Relaxed surfaces of SrZrNi2As2 (P63/mmc)

Miller indices refer to the conventional cell with roughly a = 4.0 Å, c = 16.0 Å. A slab's termination, or an adsorbate's site, needn't be the most stable one. Unless it was free, the lattice is the bulk crystal's, which may come from another functional.

A (0001) slab (8 As, 8 Ni, 4 Sr and 4 Zr atoms), relaxed in RPBE with the first 14 atoms held:
24
Lattice="4.0794 0 0 0 7.0657 0 0 0 31.541" pbc="T T F"
Zr 0 0 11.735
Zr 2.04 3.533 11.735
Ni 2.04 1.178 13.316
Ni 0 4.71 13.316
As 0 2.355 13.519
As 2.04 5.888 13.519
Sr 0 0 15.771
Sr 2.04 3.533 15.771
As 0 2.355 18.022
As 2.04 5.888 18.022
Ni 2.04 1.178 18.225
Ni 0 4.71 18.225
Zr 0 0 19.806
Zr 2.04 3.533 19.806
Sr 0 6.979 7.984
As 2.04 1.204 9.893
As 0 4.677 10.057
Ni 2.04 5.883 10.115
Ni 0 2.331 10.187
Ni 0 2.351 21.426
Ni 2.04 5.864 21.354
As 2.04 1.144 21.484
As 0 4.737 21.648
Sr 2.04 3.446 23.557

A (0001) slab with H added as an adsorbate (16 As, 1 H, 16 Ni, 8 Sr and 8 Zr atoms), relaxed in RPBE with the first 38 atoms held:
49
Lattice="4.0794 7.0657 0 -4.0794 7.0657 0 0 0 31.541" pbc="T T F"
Sr 0 6.979 6.734
Sr 0 14.045 6.734
As -2.04 8.27 8.643
As 2.04 8.27 8.643
As 0 4.677 8.807
As 0 11.743 8.807
Ni 0 2.331 8.937
Ni -2.04 5.883 8.865
Ni 2.04 5.883 8.865
Ni 0 9.397 8.937
Zr 0 0 10.485
Zr -2.04 3.533 10.485
Zr 2.04 3.533 10.485
Zr 0 7.066 10.485
Ni 0 4.71 12.066
Ni -2.04 8.243 12.066
Ni 2.04 8.243 12.066
Ni 0 11.776 12.066
As 0 2.355 12.269
As -2.04 5.888 12.269
As 2.04 5.888 12.269
As 0 9.421 12.269
Sr 0 0 14.521
Sr -2.04 3.533 14.521
Sr 2.04 3.533 14.521
Sr 0 7.066 14.521
As 0 2.355 16.772
As -2.04 5.888 16.772
As 2.04 5.888 16.772
As 0 9.421 16.772
Ni 0 4.71 16.975
Ni -2.04 8.243 16.975
Ni 2.04 8.243 16.975
Ni 0 11.776 16.975
Zr 0 0 18.556
Zr -2.04 3.533 18.556
Zr 2.04 3.533 18.556
Zr 0 7.066 18.556
Ni 0 2.349 20.1
Ni -2.063 5.876 20.146
Ni 2.063 5.876 20.146
Ni 0 9.41 20.248
As 0 4.743 20.266
As -2.033 8.221 20.255
As 2.033 8.221 20.255
As 0 11.778 20.447
Sr -1.879 3.481 22.372
Sr 1.879 3.481 22.372
H 0 3.409 23.85

A (0001) slab with H added as an adsorbate (16 As, 1 H, 16 Ni, 8 Sr and 8 Zr atoms), relaxed in RPBE with the first 38 atoms held:
49
Lattice="4.0794 7.0657 0 -4.0794 7.0657 0 0 0 31.541" pbc="T T F"
Sr 0 6.979 6.734
Sr 0 14.045 6.734
As -2.04 8.27 8.643
As 2.04 8.27 8.643
As 0 4.677 8.807
As 0 11.743 8.807
Ni 0 2.331 8.937
Ni -2.04 5.883 8.865
Ni 2.04 5.883 8.865
Ni 0 9.397 8.937
Zr 0 0 10.485
Zr -2.04 3.533 10.485
Zr 2.04 3.533 10.485
Zr 0 7.066 10.485
Ni 0 4.71 12.066
Ni -2.04 8.243 12.066
Ni 2.04 8.243 12.066
Ni 0 11.776 12.066
As 0 2.355 12.269
As -2.04 5.888 12.269
As 2.04 5.888 12.269
As 0 9.421 12.269
Sr 0 0 14.521
Sr -2.04 3.533 14.521
Sr 2.04 3.533 14.521
Sr 0 7.066 14.521
As 0 2.355 16.772
As -2.04 5.888 16.772
As 2.04 5.888 16.772
As 0 9.421 16.772
Ni 0 4.71 16.975
Ni -2.04 8.243 16.975
Ni 2.04 8.243 16.975
Ni 0 11.776 16.975
Zr 0 0 18.556
Zr -2.04 3.533 18.556
Zr 2.04 3.533 18.556
Zr 0 7.066 18.556
As -2.026 8.229 20.105
As 2.026 8.229 20.105
As 0 4.7 20.221
Ni -2.038 5.885 20.246
Ni 2.038 5.885 20.246
As 0 11.782 20.288
Ni 0 9.402 20.357
Ni 0 2.282 20.587
H 0 2.209 22.239
Sr -2.035 10.557 22.337
Sr 2.035 10.557 22.337

A (0001) slab with OH added as an adsorbate (16 As, 1 H, 16 Ni, 1 O, 8 Sr and 8 Zr atoms), relaxed in RPBE with the first 38 atoms held:
50
Lattice="4.0794 7.0657 0 -4.0794 7.0657 0 0 0 31.541" pbc="T T F"
Sr 0 6.979 6.734
Sr 0 14.045 6.734
As -2.04 8.27 8.643
As 2.04 8.27 8.643
As 0 4.677 8.807
As 0 11.743 8.807
Ni 0 2.331 8.937
Ni -2.04 5.883 8.865
Ni 2.04 5.883 8.865
Ni 0 9.397 8.937
Zr 0 0 10.485
Zr -2.04 3.533 10.485
Zr 2.04 3.533 10.485
Zr 0 7.066 10.485
Ni 0 4.71 12.066
Ni -2.04 8.243 12.066
Ni 2.04 8.243 12.066
Ni 0 11.776 12.066
As 0 2.355 12.269
As -2.04 5.888 12.269
As 2.04 5.888 12.269
As 0 9.421 12.269
Sr 0 0 14.521
Sr -2.04 3.533 14.521
Sr 2.04 3.533 14.521
Sr 0 7.066 14.521
As 0 2.355 16.772
As -2.04 5.888 16.772
As 2.04 5.888 16.772
As 0 9.421 16.772
Ni 0 4.71 16.975
Ni -2.04 8.243 16.975
Ni 2.04 8.243 16.975
Ni 0 11.776 16.975
Zr 0 0 18.556
Zr -2.04 3.533 18.556
Zr 2.04 3.533 18.556
Zr 0 7.066 18.556
Ni 0 2.349 20.108
Ni -2.062 5.876 20.15
Ni 2.062 5.876 20.15
As -2.033 8.224 20.233
As 2.033 8.224 20.233
As 0 4.739 20.254
Ni 0 9.407 20.267
As 0 11.773 20.439
Sr -1.868 3.476 22.388
Sr 1.868 3.476 22.388
O 0 3.406 23.944
H 0 3.257 24.9

A (10-13) slab (32 As, 32 Ni, 16 Sr and 16 Zr atoms), relaxed in r2SCAN:
96
Lattice="8.0194 0 0 2.0049 19.0743 0 0 0 27.0355" pbc="T T F"
Zr 8.018 6.72 8.013
Ni 1.993 17.664 8.212
Ni 6.026 17.658 8.209
Sr 2.009 1.633 8.404
Sr 6.011 1.617 8.41
As 8.017 4.029 8.535
Ni 2.069 5.299 8.484
Ni 5.946 5.307 8.486
As 4.01 4.006 8.743
As 8.019 17.413 9.128
As 4.009 17.464 9.113
As 4.006 13.327 9.264
As 8.021 13.536 9.414
Zr 2.108 15.288 9.379
Zr 5.91 15.287 9.383
As 2.045 7.547 9.465
As 5.975 7.553 9.47
Sr 4.008 10.12 9.675
Sr 8.022 10.186 9.766
Ni 4.011 6.318 10.136
Ni 6.016 12.657 10.144
Ni 2.003 12.655 10.163
Ni 8.02 2.807 10.577
Ni 8.018 6.839 10.553
Ni 4.009 2.711 10.699
Zr 1.946 4.673 10.847
Zr 6.074 4.675 10.845
Ni 8.02 15.704 10.873
Ni 4.009 16.011 11.02
Sr 1.986 18.58 11.326
Sr 6.032 18.595 11.302
As 1.972 1.968 11.56
As 6.046 1.976 11.565
As 6.002 11.215 11.934
As 2.016 11.201 11.952
Zr 8.021 13.327 12.243
Zr 4.009 13.364 12.172
As 2.006 15.552 12.185
As 6.014 15.562 12.187
As 4.012 5.697 12.514
As 8.019 5.683 12.607
Sr 2.027 8.116 12.665
Sr 5.996 8.132 12.68
Ni 4.011 10.767 13.056
Ni 8.017 10.759 13.056
Zr 4.009 2.884 13.477
Ni 2.031 4.923 13.46
Ni 5.99 4.926 13.462
Ni 1.978 0.875 13.575
Ni 6.039 0.872 13.573
Zr 8.021 2.915 13.559
Ni 2.003 14.105 13.979
Ni 6.017 14.114 13.98
As 4.01 0.116 14.429
Sr 8.038 16.741 14.355
Sr 3.987 16.757 14.37
As 8.017 0.102 14.522
As 8.02 9.311 14.848
Zr 6.013 11.546 14.793
As 4.009 9.321 14.851
Zr 2.006 11.509 14.864
As 3.999 13.672 15.083
As 8.032 13.658 15.102
As 2.037 3.831 15.475
As 5.983 3.822 15.47
Sr 4.028 6.293 15.71
Sr 8.002 6.278 15.734
Ni 2.005 8.862 16.015
Zr 2.064 1.125 16.189
Zr 5.955 1.124 16.19
Ni 6.014 9.169 16.162
Ni 8.021 3.087 16.336
Ni 4.009 2.991 16.458
Ni 6.016 18.034 16.483
Ni 4.012 12.218 16.872
Ni 8.018 12.216 16.891
Ni 2.003 18.555 16.899
Sr 6.012 14.687 17.27
Sr 2.007 14.753 17.36
As 6.013 11.337 17.621
As 3.969 17.326 17.57
As 8.059 17.32 17.566
Zr 3.907 9.585 17.657
Zr 8.124 9.586 17.652
As 2.009 11.546 17.772
As 2.006 7.409 17.923
As 6.015 7.46 17.907
As 8.019 1.793 18.292
Ni 6.084 0.492 18.549
As 4.012 1.769 18.501
Ni 1.94 0.5 18.551
Sr 2.001 4.166 18.631
Sr 6.018 4.182 18.625
Ni 4.022 7.209 18.823
Ni 8.008 7.215 18.826
Zr 6.016 18.153 19.023

A (0001) slab (8 As, 8 Ni, 4 Sr and 4 Zr atoms), relaxed in r2SCAN with the first 10 atoms held:
24
Lattice="4.0097 0 0 0 6.945 0 0 0 31.3782" pbc="T T F"
Ni 0 2.315 13.273
Ni 2.005 5.788 13.273
As 2.005 1.158 13.475
As 0 4.63 13.475
Sr 0 0 15.689
Sr 2.005 3.473 15.689
As 2.005 1.158 17.904
As 0 4.63 17.904
Ni 0 2.315 18.105
Ni 2.005 5.788 18.105
Sr 0 0.136 7.974
As 2.005 5.78 9.88
Ni 2.005 1.179 10.045
As 0 2.343 10.111
Ni 0 4.651 10.06
Zr 2.005 3.515 11.696
Zr 0 6.907 11.728
Zr 0 0.043 19.682
Zr 2.005 3.435 19.651
Ni 2.005 1.179 21.318
Ni 0 4.652 21.333
As 2.005 5.815 21.267
As 0 2.308 21.499
Sr 2.005 3.608 23.404

A (11-20) slab (24 As, 24 Ni, 12 Sr and 12 Zr atoms), relaxed in r2SCAN:
72
Lattice="6.945 0 0 0 15.9782 0 0 0 25.4243" pbc="T T F"
Sr 6.859 3.995 7.53
Sr 0.086 11.984 7.53
As 4.77 1.542 7.55
As 4.77 6.447 7.55
As 2.175 9.532 7.55
As 2.175 14.436 7.55
Ni 2.53 0.882 7.869
Ni 2.53 7.107 7.869
Ni 4.415 8.872 7.869
Ni 4.415 15.096 7.869
Zr 0 0 8.142
Zr 0 7.989 8.142
Sr 3.54 3.995 9.405
Sr 3.405 11.984 9.405
As 1.233 1.898 9.647
As 1.233 6.091 9.647
As 5.712 9.887 9.647
As 5.712 14.08 9.647
Ni 5.822 1.713 9.722
Ni 5.822 6.276 9.722
Ni 1.123 9.703 9.722
Ni 1.123 14.265 9.722
Zr 3.473 0 10.007
Zr 3.473 7.989 10.007
Ni 2.329 1.666 11.69
As 4.674 1.853 11.724
Sr 0.055 3.995 11.681
As 4.674 6.136 11.724
Ni 2.329 6.323 11.69
Ni 4.616 9.655 11.69
As 2.271 9.842 11.724
Sr 6.891 11.984 11.681
As 2.271 14.125 11.724
Ni 4.616 14.313 11.69
Zr 0 0 11.757
Zr 0 7.989 11.757
Zr 3.473 0 13.667
Ni 5.802 1.666 13.734
As 1.202 1.853 13.7
Sr 3.527 3.995 13.743
As 1.202 6.136 13.7
Ni 5.802 6.323 13.734
Zr 3.473 7.989 13.667
Ni 1.143 9.655 13.734
As 5.743 9.842 13.7
Sr 3.418 11.984 13.743
As 5.743 14.125 13.7
Ni 1.143 14.313 13.734
Zr 0 0 15.417
Zr 0 7.989 15.417
Ni 2.349 1.713 15.702
Ni 2.349 6.276 15.702
Ni 4.596 9.703 15.702
Ni 4.596 14.265 15.702
As 4.706 1.898 15.777
As 4.706 6.091 15.777
As 2.239 9.887 15.777
As 2.239 14.08 15.777
Sr 0.068 3.995 16.019
Sr 6.877 11.984 16.019
Zr 3.473 0 17.282
Zr 3.473 7.989 17.282
Ni 6.002 0.882 17.556
Ni 6.002 7.107 17.556
Ni 0.943 8.872 17.556
Ni 0.943 15.096 17.556
As 1.298 1.542 17.874
Sr 3.386 3.995 17.894
As 1.298 6.447 17.874
As 5.647 9.532 17.874
Sr 3.559 11.984 17.894
As 5.647 14.436 17.874

A (11-22) slab (24 As, 24 Ni, 12 Sr and 12 Zr atoms), relaxed in r2SCAN:
72
Lattice="6.945 0 0 0 16.4737 0 0 0 27.0674" pbc="T T F"
Sr 6.789 11.859 7.643
As 2.142 13.973 8.122
As 1.009 6.035 8.31
Ni 4.391 14.497 8.595
As 5.494 9.139 8.694
As 4.746 0.492 8.88
Ni 5.803 6.844 8.9
Zr 3.215 7.336 8.952
Ni 2.506 16.237 9.038
Zr 6.91 15.363 9.086
Ni 0.79 8.518 9.192
Sr 6.86 3.14 9.265
Sr 3.31 11.241 9.521
Ni 2.277 5.218 10.173
As 4.61 5.228 10.187
As 5.674 13.184 10.157
Ni 1.088 13.316 10.213
Ni 4.716 8.275 10.886
Zr 3.471 14.949 10.911
Ni 5.806 0.158 11.039
As 1.203 0.372 10.999
Zr 0.119 6.686 10.998
As 2.304 8.662 11.095
Sr 3.542 2.387 11.298
Sr 6.837 10.585 11.481
As 1.21 4.404 12.073
Ni 5.807 4.656 12.111
As 2.239 12.733 12.136
Ni 4.583 12.895 12.163
Zr 3.44 6.323 12.617
Zr 6.939 14.517 12.607
Ni 2.322 16.14 12.929
Ni 1.175 7.94 13.004
As 4.662 16.315 13.037
As 5.761 8.077 13.066
Sr 0.023 1.912 13.503
Sr 3.449 10.169 13.564
As 4.657 4.005 14.001
As 5.755 12.24 14.03
Ni 2.297 4.141 14.063
Ni 1.151 12.416 14.139
Zr 0.033 5.759 14.45
Zr 3.478 14.038 14.461
Ni 5.834 15.66 14.905
As 1.233 15.823 14.932
Ni 4.611 7.426 14.956
As 2.262 7.678 14.994
Sr 3.58 1.497 15.586
Sr 6.876 9.695 15.769
As 1.169 3.42 15.972
Ni 4.612 11.924 16.028
Zr 3.354 5.395 16.069
As 2.269 11.71 16.068
Ni 5.702 3.806 16.181
Zr 0.002 13.607 16.156
Ni 1.195 6.864 16.895
As 5.808 6.854 16.88
Ni 2.384 15.239 16.854
As 4.743 15.371 16.911
Sr 0.163 0.841 17.546
Sr 3.557 8.942 17.802
Ni 2.683 3.564 17.875
Ni 0.967 12.319 18.029
Zr 3.508 13.193 17.981
Zr 0.257 4.745 18.115
Ni 4.615 5.237 18.167
As 5.672 11.59 18.188
As 4.924 2.943 18.373
Ni 6.026 14.059 18.472
As 2.464 6.047 18.757
As 1.33 14.582 18.945
Sr 3.628 0.223 19.424

A (0001) slab (4 As, 4 Ni, 2 Sr and 2 Zr atoms), relaxed in r2SCAN with the first 4 atoms held:
12
Lattice="4.0097 0 0 -2.0049 3.4725 0 0 0 29.1639" pbc="T T F"
Sr 0 0 13.475
As 0 2.315 15.689
Ni 2.005 1.158 15.891
Zr 0 0 17.469
Ni 0 2.315 7.874
As 2.005 1.158 8.045
Zr 0 0 9.565
Ni 2.005 1.158 10.81
As 0 2.315 11.409
Ni 0 2.315 18.975
As 2.005 1.158 19.307
Sr 0 0 21.368

A (10-13) slab (16 As, 16 Ni, 8 Sr and 8 Zr atoms), relaxed in r2SCAN with the first 18 atoms held:
48
Lattice="4.0097 0 0 2.0049 19.0743 0 0 0 26.9281" pbc="T T F"
Sr 2.005 18.627 11.336
As 2.005 2.04 11.576
As 2.005 11.261 12.061
Zr 4.01 13.385 12.063
As 2.005 15.508 12.066
As 4.01 5.655 12.551
Sr 2.005 8.142 12.791
Ni 4.01 10.798 13.14
Ni 2.005 4.854 13.41
Zr 4.01 2.899 13.518
Ni 2.005 0.945 13.625
Ni 2.005 14.075 13.895
Sr 4.01 16.731 14.245
As 4.01 0.144 14.485
As 4.01 9.365 14.97
Zr 2.005 11.488 14.972
As 4.01 13.612 14.975
As 2.005 3.758 15.46
Ni 2.005 4.637 8.03
Zr 4.01 6.305 8.171
Ni 2.005 17.583 8.188
Sr 2.005 1.311 8.387
As 4.01 3.587 8.498
As 4.01 17.358 9.092
As 4.01 13.323 9.218
Zr 2.005 15.194 9.329
As 2.005 7.702 9.578
Sr 4.01 10.175 9.829
Ni 2.005 12.614 10.159
Zr 2.005 4.797 10.549
Ni 4.01 6.783 10.533
Ni 4.01 2.745 10.678
Ni 4.01 15.926 10.936
Sr 4.01 6.245 15.77
Ni 2.005 8.928 16.148
Zr 2.005 1.103 16.192
Ni 4.01 2.956 16.436
Ni 4.01 12.252 16.89
Ni 2.005 18.37 16.902
Sr 2.005 14.792 17.278
As 4.01 17.226 17.392
Zr 4.01 9.592 17.737
As 2.005 11.497 17.779
As 2.005 7.547 18.097
As 4.01 1.498 18.32
Ni 2.005 0.242 18.427
Sr 2.005 4.048 18.631
Ni 4.01 6.891 18.724

A (11-23) slab (24 As, 24 Ni, 12 Sr and 12 Zr atoms), relaxed in r2SCAN with the first 29 atoms held:
72
Lattice="6.945 0 0 3.4725 17.0728 0 0 0 26.9741" pbc="T T F"
As 1.158 3.692 11.453
Ni 5.788 3.881 11.524
Sr 6.945 9.803 11.611
Ni 5.788 15.725 11.698
As 8.103 15.914 11.769
Zr 3.473 5.358 12.08
As 9.26 11.875 12.391
Sr 6.945 0.913 12.549
Ni 4.63 12.064 12.462
Ni 8.103 6.836 12.636
As 5.788 7.024 12.707
Zr 6.945 13.541 13.018
As 4.63 2.986 13.329
Ni 2.315 3.174 13.4
Sr 3.473 9.097 13.487
Ni 9.26 15.019 13.574
As 4.63 15.207 13.645
Zr 6.945 4.652 13.956
As 5.788 11.169 14.267
Ni 8.103 11.357 14.338
Sr 3.473 0.207 14.425
Ni 4.63 6.129 14.512
As 2.315 6.318 14.583
Zr 3.473 12.835 14.894
As 1.158 2.279 15.205
Ni 5.788 2.468 15.276
Sr 6.945 8.39 15.363
Ni 5.788 14.313 15.45
As 8.103 14.501 15.521
As 1.266 5.531 7.719
Ni 5.967 5.914 8.206
Sr 7.127 2.634 8.586
Zr 3.469 6.661 8.715
As 9.319 13.722 8.681
Ni 7.913 7.701 8.845
As 5.661 8.297 8.757
Ni 4.573 14.355 9.278
Sr 3.514 10.745 9.393
As 4.683 4.306 9.478
Zr 7.1 14.889 9.515
Ni 2.349 4.512 9.629
As 4.844 16.687 9.606
Ni 9.544 16.021 9.842
Zr 6.958 6.002 10.435
As 5.794 12.628 10.487
Ni 8.138 12.701 10.518
Sr 3.548 1.614 10.634
Ni 4.617 7.67 10.82
As 2.284 7.882 10.845
Zr 3.413 14.134 11.393
Zr 3.429 4.035 15.618
As 2.315 10.303 16.096
Ni 4.725 10.577 16.337
Ni 1.133 5.557 16.443
Sr 3.498 16.561 16.37
As 5.72 5.648 16.515
Zr 7.045 12.2 16.497
Ni 2.529 2.33 17.215
Sr 3.385 7.548 17.333
As 4.781 1.639 17.396
Zr 6.984 3.359 17.404
Ni 9.241 13.622 17.377
As 4.629 13.723 17.454
Ni 4.465 4.029 17.875
Ni 7.771 10.202 18.01
Zr 3.266 11.402 18.35
As 2.225 4.638 18.413
As 5.529 9.591 18.422
Sr 7.031 15.426 18.397
Ni 5.815 11.911 18.561
Sr 6.917 6.794 19.097
As 8.017 12.57 19.217

A (11-21) slab (24 As, 24 Ni, 12 Sr and 12 Zr atoms), relaxed in r2SCAN with the first 27 atoms held:
72
Lattice="6.945 0 0 3.4725 16.1035 0 0 0 27.0599" pbc="T T F"
Sr 3.473 3.215 11.403
As 8.103 5.412 11.679
Ni 5.788 5.612 11.704
Zr 3.473 7.178 11.9
Ni 8.103 8.745 12.097
As 5.788 8.944 12.122
Sr 3.473 11.142 12.397
As 5.788 13.339 12.673
Ni 8.103 13.539 12.698
Zr 3.473 15.105 12.895
Ni 2.315 0.568 13.091
As 4.63 0.768 13.116
Sr 6.945 2.965 13.392
As 4.63 5.162 13.668
Ni 2.315 5.362 13.693
Zr 6.945 6.929 13.889
Ni 4.63 8.495 14.086
As 2.315 8.695 14.111
Sr 6.945 10.892 14.387
As 9.26 13.089 14.662
Ni 4.63 13.289 14.687
Zr 6.945 14.856 14.884
Ni 5.788 0.318 15.081
As 1.158 0.518 15.106
Sr 3.473 2.715 15.381
As 1.158 4.913 15.657
Ni 5.788 5.112 15.682
As 8.14 6.325 7.653
As 5.597 9.324 7.931
Ni 5.914 6.93 8.023
Ni 7.857 8.741 8.21
Sr 3.486 11.697 8.229
Zr 3.395 7.687 8.31
As 5.634 14.106 8.558
Ni 7.893 14.659 8.932
As 4.747 1.023 8.973
Sr 6.923 3.578 9.046
Ni 2.498 0.371 9.168
Zr 3.452 15.548 9.342
As 4.649 5.632 9.646
Ni 2.308 5.789 9.706
Ni 4.605 9.147 10.121
As 2.249 9.366 10.117
Sr 6.861 11.445 10.119
Zr 6.971 7.407 10.165
As 9.19 13.475 10.626
Ni 4.604 13.656 10.705
Ni 5.803 0.941 11.134
As 1.201 1.142 11.087
Zr 6.946 15.332 11.134
Zr 3.418 6.736 15.654
Ni 8.104 8.4 16.11
As 5.744 8.5 16.182
Zr 3.456 14.63 16.64
Sr 3.454 10.605 16.675
As 5.731 12.742 16.702
Ni 8.091 12.923 16.653
Ni 2.353 0.244 17.072
As 4.719 0.417 17.128
Sr 7.037 2.445 17.487
Zr 7.043 6.474 17.544
Ni 2.568 5.296 17.583
Ni 4.49 7.143 17.825
As 4.838 4.761 17.946
As 2.268 7.913 18.21
Zr 6.981 14.457 18.435
Sr 7.119 10.403 18.502
Ni 4.46 13.588 18.626
As 9.152 12.879 18.842
Ni 9.492 15.405 18.834
As 4.804 15.973 19.243
Sr 3.565 2.094 19.389

A (21-32) slab (32 As, 32 Ni, 16 Sr and 16 Zr atoms), relaxed in r2SCAN:
96
Lattice="10.6087 0 0 -3.0311 16.1924 0 0 0 25.9065" pbc="T T F"
Sr 3.254 3.894 7.665
As 0.914 5.972 7.673
Ni 5.579 0.603 8.092
As 7.813 1.071 8.191
Ni 0.735 8.317 8.249
As -1.427 14.333 8.594
Sr 9.855 3.424 8.797
As 7.663 5.746 8.949
Ni 5.425 6.392 8.874
Zr 2.956 7.344 8.911
Sr 3.207 11.345 8.922
Zr 6.76 15.559 8.876
As 5.25 8.834 8.957
Ni 1.637 0.46 9.285
As 3.816 1.243 9.334
Ni 0.75 15.087 9.414
Ni 7.412 8.035 9.531
As 5.372 13.478 9.826
Ni 1.551 5.396 9.938
Zr -0.656 7.042 9.934
Sr -0.83 11.37 10.001
Zr 3.37 15.41 9.953
Sr 6.213 3.114 10.184
Ni 7.652 13.552 10.301
As 3.855 5.239 10.365
As 1.419 9.171 10.355
Ni 8.385 0.795 10.524
Ni 3.724 8.796 10.855
As 0.035 0.916 10.962
As 1.516 13.414 10.971
Ni 8.394 5.25 11.135
Zr 5.956 6.993 11.287
Zr -0.916 15.102 11.314
Ni 4.523 0.379 11.514
Sr 6.073 10.895 11.473
Ni 3.805 13.326 11.549
Sr 2.362 2.828 11.643
As 8.335 8.78 11.61
As 0.064 5.02 11.664
Ni -0.017 8.493 12.05
As 6.801 0.666 12.253
Zr 2.223 6.84 12.373
Zr 6.05 14.903 12.421
As -2.355 12.976 12.454
Ni 4.556 5.057 12.556
Sr 2.215 10.813 12.843
Ni 0.013 13.12 12.777
As 6.906 4.829 12.864
As 4.46 8.598 13.042
Ni 0.744 0.307 13.129
Sr 9.151 2.614 13.064
Ni 6.811 8.369 13.35
As 3.112 0.451 13.453
Zr 9.143 6.586 13.534
Zr 2.286 14.716 13.486
As 4.566 12.761 13.654
Ni 0.775 4.933 13.856
As 0.693 8.406 14.242
As 3.031 4.647 14.297
Sr -1.604 10.599 14.263
Ni 7.562 0.1 14.358
Sr 5.294 2.531 14.434
Ni 6.843 13.048 14.392
Zr 5.41 6.434 14.62
Zr -1.357 14.517 14.592
Ni 2.972 8.176 14.771
As 9.85 0.012 14.935
As 0.723 12.51 14.945
Ni 7.643 4.63 15.052
Ni 2.982 12.631 15.383
As 7.512 8.187 15.542
As -0.661 4.255 15.552
Ni 0.683 16.066 15.606
Sr 5.153 10.312 15.722
Sr 1.588 2.056 15.905
Zr 1.414 6.384 15.973
Ni -0.793 8.03 15.968
Zr 4.965 14.209 15.954
As 2.964 16.141 16.081
Ni 3.954 5.391 16.376
Ni 7.585 14.532 16.492
As 7.551 12.183 16.573
Ni -0.879 12.967 16.622
As 6.117 4.592 16.949
Sr 8.159 2.081 16.984
Zr 8.41 6.083 16.996
Ni 5.941 7.034 17.032
As 3.704 7.681 16.957
Zr 1.575 14.059 17.03
Sr 1.512 10.002 17.11
As -0.846 15.286 17.312
Ni 0.022 5.11 17.657
As 3.554 12.356 17.716
Ni 5.788 12.823 17.815
As -0.156 7.455 18.234
Sr 8.112 9.532 18.241

A (10-12) slab (16 As, 16 Ni, 8 Sr and 8 Zr atoms), relaxed in r2SCAN with the first 18 atoms held:
48
Lattice="4.0097 0 0 0 17.4223 0 0 0 28.0585" pbc="T T F"
As 2.005 3.387 12.65
Ni 0 12.283 12.73
Sr 0 0.895 12.829
Sr 2.005 9.606 12.829
Ni 2.005 15.64 12.928
As 0 7.114 13.008
Ni 2.005 6.468 13.989
As 0 15.364 14.069
Zr 0 4.558 14.421
Zr 2.005 13.27 14.421
As 0 11.176 14.773
Ni 2.005 2.649 14.854
As 0 2.003 15.835
Ni 2.005 10.899 15.915
Sr 0 8.222 16.014
Sr 2.005 16.933 16.014
Ni 0 14.256 16.112
As 2.005 5.73 16.192
As 0 0.375 7.546
Zr 2.005 16.076 8.093
Zr 0 7.061 8.578
As 0 14.213 8.58
Ni 2.005 5.397 8.712
Sr 2.005 2.086 9.247
As 0 4.498 9.445
Sr 0 11.127 9.549
Ni 2.005 13.561 9.485
As 2.005 8.645 9.738
Ni 0 16.676 9.687
Ni 0 7.926 10.842
As 2.005 16.776 10.928
Zr 2.005 5.936 11.195
Zr 0 14.617 11.376
As 2.005 12.53 11.566
Ni 0 3.935 11.678
Ni 0 5.136 17.294
Zr 0 11.999 17.328
Zr 2.005 3.229 17.357
As 2.005 14.048 17.408
As 2.005 9.788 18.11
Ni 0 1.555 18.333
Ni 2.005 12.079 18.862
As 2.005 0.525 19.052
Ni 0 10.251 19.091
Sr 2.005 6.427 19.292
Sr 0 15.633 19.265
As 0 4.011 19.411
Ni 2.005 2.763 19.687

A (21-30) slab (32 As, 32 Ni, 16 Sr and 16 Zr atoms), relaxed in r2SCAN:
96
Lattice="10.6087 0 0 0 15.9782 0 0 0 25.4624" pbc="T T F"
As 0.881 1.534 7.627
As 0.881 6.455 7.627
Ni 0.728 8.883 7.854
Ni 0.728 15.084 7.854
Sr 2.916 3.995 7.997
Sr 3.173 11.984 8.023
As 5.222 9.477 8.445
As 5.222 14.491 8.445
Zr 2.936 0.045 8.634
Zr 2.936 7.945 8.634
Ni 5.426 0.921 8.779
Sr 9.752 3.995 8.826
Ni 5.426 7.069 8.779
As 7.65 1.594 8.946
As 7.65 6.395 8.946
Ni 7.4 8.767 9.101
Ni 7.4 15.201 9.101
Sr 9.759 11.984 9.182
Zr 9.94 0.17 9.672
Zr 9.94 7.819 9.672
As 1.445 9.956 9.832
As 1.445 14.011 9.832
Ni 1.525 1.804 9.95
Ni 1.525 6.185 9.95
Ni 3.744 9.717 10.333
Ni 3.744 14.25 10.333
As 3.839 1.923 10.366
As 3.839 6.066 10.366
Sr 6.191 3.995 10.538
Sr 6.051 11.984 10.502
Zr 5.958 7.992 11.042
Zr 5.958 15.975 11.042
As 8.3 9.81 11.054
As 8.3 14.158 11.054
Ni 8.378 1.732 11.178
Ni 8.378 6.257 11.178
Ni 10.566 9.6 11.567
Ni 10.566 14.368 11.567
As 0.051 1.834 11.721
As 0.051 6.155 11.721
Zr 2.256 7.995 12.131
Sr 2.21 11.984 12.075
Zr 2.256 15.973 12.131
Sr 2.319 3.995 12.199
As 4.48 9.879 12.512
As 4.48 14.089 12.512
Ni 4.552 1.707 12.581
Ni 4.552 6.282 12.581
Ni 6.814 9.696 12.881
Ni 6.814 14.272 12.881
As 6.886 1.889 12.95
As 6.886 6.1 12.95
Zr 9.11 0.006 13.332
Zr 9.11 7.983 13.332
Sr 9.048 11.984 13.263
Sr 9.157 3.995 13.387
As 0.706 9.823 13.741
As 0.706 14.144 13.741
Ni 0.801 1.611 13.895
Ni 0.801 6.379 13.895
Ni 2.988 9.721 14.284
Ni 2.988 14.247 14.284
Zr 5.409 0.003 14.42
As 3.067 1.821 14.408
As 3.067 6.168 14.408
Zr 5.409 7.986 14.42
Sr 5.175 11.984 14.924
Sr 5.315 3.995 14.96
Ni 7.622 1.728 15.13
Ni 7.622 6.261 15.13
As 7.527 9.912 15.096
As 7.527 14.055 15.096
Ni 9.841 9.793 15.513
Ni 9.841 14.174 15.513
As 9.921 1.967 15.631
As 9.921 6.022 15.631
Zr 1.427 8.159 15.79
Zr 1.427 15.808 15.79
Sr 1.608 3.995 16.28
Ni 3.966 0.778 16.361
Ni 3.966 7.212 16.361
As 3.717 9.583 16.517
As 3.717 14.384 16.517
Sr 1.614 11.984 16.636
Ni 5.941 8.91 16.684
Ni 5.941 15.058 16.684
Zr 8.43 8.034 16.828
Zr 8.43 15.934 16.828
As 6.144 1.488 17.017
As 6.144 6.502 17.017
Sr 8.194 3.995 17.44
Sr 8.451 11.984 17.466
Ni 0.03 0.894 17.609
Ni 0.03 7.095 17.609
As 10.486 9.523 17.835
As 10.486 14.444 17.835
